Relaxed surfaces of CaTa2O6 (P-31m)

Miller indices refer to the conventional cell with roughly a = 5.4 Å, c = 4.8 Å. A slab's termination, or an adsorbate's site, needn't be the most stable one. Unless it was free, the lattice is the bulk crystal's, which may come from another functional.

A (10-11) slab (4 Ca, 24 O and 8 Ta atoms), relaxed in r2SCAN:
36
Lattice="5.2768 0 0 2.6384 6.7439 0 0 0 27.4345" pbc="T T F"
O 6.811 6.519 7.554
O 3.407 2.51 7.735
Ta 2.792 0.932 8.342
O 4.337 5.756 8.262
Ca 5.213 3.554 8.722
O 0.944 1.402 8.814
Ta 2.722 6.315 9.024
O 1.962 4.599 9.602
O 3.674 0.678 9.943
O 4.298 3.504 10.851
O 3.361 6.232 10.984
Ta 2.641 4.514 11.503
O 1.676 2.713 11.724
Ca 2.622 0.519 12.085
O 6.258 5.102 12.316
Ta 5.285 3.314 12.514
O 4.591 1.566 13.005
O 3.641 4.32 13.171
O 1.636 0.428 14.264
O 5.962 3.183 14.429
Ta 5.269 1.435 14.92
O 6.934 6.391 15.119
Ca 2.655 4.23 15.349
O 3.601 2.036 15.71
Ta 2.636 0.235 15.932
O 4.554 5.26 16.451
O 0.979 1.244 16.584
O 1.603 4.071 17.491
O 3.315 0.15 17.833
Ta 5.193 5.178 18.41
O 4.333 3.347 18.621
Ca 5.341 1.194 18.713
Ta 2.485 3.816 19.093
O 3.578 5.737 19.173
O 1.87 2.239 19.699
O 6.381 4.973 19.881

A (0001) slab (6 Ca, 36 O and 12 Ta atoms), relaxed in r2SCAN:
54
Lattice="5.2768 0 0 0 9.1396 0 0 0 29.8986" pbc="T T F"
Ca 0.081 0 8.06
O 1.567 2.646 8.822
O 4.698 4.57 8.82
O 1.567 6.493 8.822
O 2.087 0 8.884
O 4.264 1.69 8.887
O 4.264 7.449 8.887
Ta 0.018 3.079 9.875
Ta 0.018 6.06 9.875
Ta 2.615 1.554 10.069
Ta 2.615 7.586 10.069
O 3.617 2.926 11.01
O 0.752 4.57 10.979
O 3.617 6.213 11.01
O 3.318 0 11.094
O 0.96 1.693 11.088
O 0.96 7.447 11.088
Ca 2.634 4.57 12.448
Ca 0.003 0 12.493
O 1.957 0 13.884
O 4.294 1.692 13.871
O 1.667 2.877 13.874
O 4.592 4.57 13.858
O 1.667 6.262 13.874
O 4.294 7.447 13.871
Ta 0.001 3.047 14.935
Ta 0.001 6.093 14.935
Ta 2.637 1.523 14.964
Ta 2.637 7.616 14.964
O 3.323 0 16.04
O 0.972 1.692 16.025
O 3.621 2.878 16.027
O 0.681 4.57 16.015
O 3.621 6.262 16.027
O 0.972 7.447 16.025
Ca 2.635 4.57 17.406
Ca 0.004 0 17.45
O 1.679 2.877 18.811
O 4.597 4.57 18.805
O 1.679 6.263 18.811
O 1.886 0 18.919
O 4.298 1.643 18.889
O 4.298 7.496 18.889
Ta 0.023 3.016 19.83
Ta 0.023 6.124 19.83
Ta 2.621 1.49 20.024
Ta 2.621 7.649 20.024
O 3.651 2.879 21.012
O 0.551 4.57 21.014
O 3.651 6.26 21.012
O 3.218 0 21.079
O 1.072 1.923 21.077
O 1.072 7.216 21.077
Ca 2.557 4.57 21.838

A (10-12) slab (5 Ca, 30 O and 10 Ta atoms), relaxed in r2SCAN:
45
Lattice="5.2768 0 0 0 10.3985 0 0 0 25.6304" pbc="T T F"
O 2.222 0.925 7.395
O 3.043 4.299 7.614
Ta 2.368 2.696 8.201
O 4.302 9.44 8.206
Ca 2.742 6.304 8.557
O 1.707 8.528 8.705
O 0.749 3.065 8.837
Ta 2.704 10.192 8.899
O 3.294 1.727 9.555
O 4.697 6.981 9.553
Ta 0.028 8.959 9.841
O 1.021 0.177 10.053
O 1.728 5.533 10.45
O 3.647 9.574 10.644
Ca 5.226 2.236 10.741
O 4.308 4.52 11.026
Ta 0.054 6.195 11.223
O 0.712 8.067 11.477
O 1.92 3.054 11.895
Ta 2.7 4.924 12.144
O 3.678 6.611 12.342
O 4.245 1.478 12.745
Ca 2.638 8.747 12.815
O 1.032 5.618 12.886
O 1.599 0.485 13.289
Ta 2.577 2.172 13.486
O 3.357 4.042 13.736
O 4.565 9.428 14.154
Ta 5.223 0.901 14.408
O 0.969 2.576 14.604
Ca 0.05 4.861 14.89
O 1.63 7.921 14.986
O 3.548 1.564 15.18
O 4.255 6.919 15.577
Ta 5.248 8.536 15.79
O 0.58 0.115 16.078
O 1.982 5.369 16.076
Ta 2.572 7.303 16.731
O 4.528 4.031 16.793
O 3.57 8.967 16.925
Ca 2.534 0.793 17.074
Ta 2.909 4.4 17.429
O 0.975 8.055 17.424
O 2.233 2.797 18.016
O 3.055 6.172 18.236

A (11-22) slab (6 Ca, 36 O and 12 Ta atoms), relaxed in r2SCAN:
54
Lattice="7.2416 0 0 0 9.1396 0 0 0 24.684" pbc="T T F"
O 6.072 0 7.251
O 5.498 2.591 7.745
O 5.498 6.549 7.745
O 1.113 2.838 7.752
O 1.113 6.301 7.752
Ca 3.592 0 7.998
O 1.204 0 8.124
Ta 7.15 1.535 8.057
Ta 7.15 7.605 8.057
O 3.801 4.57 9.24
Ca 1.414 4.57 9.271
O 3.612 1.656 9.522
Ta 5.022 3.048 9.526
Ta 5.022 6.092 9.526
O 3.612 7.484 9.522
O 6.28 4.57 9.783
O 6.599 1.688 9.858
O 6.599 7.451 9.858
O 1.959 0 11.166
O 1.725 2.861 11.302
O 1.725 6.278 11.302
Ta 3.197 1.522 11.506
O 4.63 2.874 11.498
O 4.63 6.266 11.498
Ta 3.197 7.618 11.506
Ca 6.81 0 11.569
O 4.442 0 11.777
O 7.222 4.57 12.907
Ca 4.854 4.57 13.115
O 7.034 1.696 13.186
Ta 1.226 3.048 13.178
Ta 1.226 6.091 13.178
O 7.034 7.444 13.186
O 2.697 1.708 13.382
O 2.697 7.431 13.382
O 2.463 4.57 13.518
O 5.065 2.882 14.826
O 5.065 6.258 14.826
O 5.384 0 14.901
Ta 6.642 1.522 15.158
O 0.811 2.914 15.162
O 0.811 6.226 15.162
Ta 6.642 7.617 15.158
O 0.621 0 15.444
Ca 3.009 0 15.413
Ta 4.514 3.035 16.627
O 3.218 4.57 16.56
Ta 4.514 6.105 16.627
Ca 0.83 4.57 16.686
O 3.31 1.731 16.932
O 6.166 1.979 16.939
O 6.166 7.16 16.939
O 3.31 7.408 16.932
O 5.592 4.57 17.433
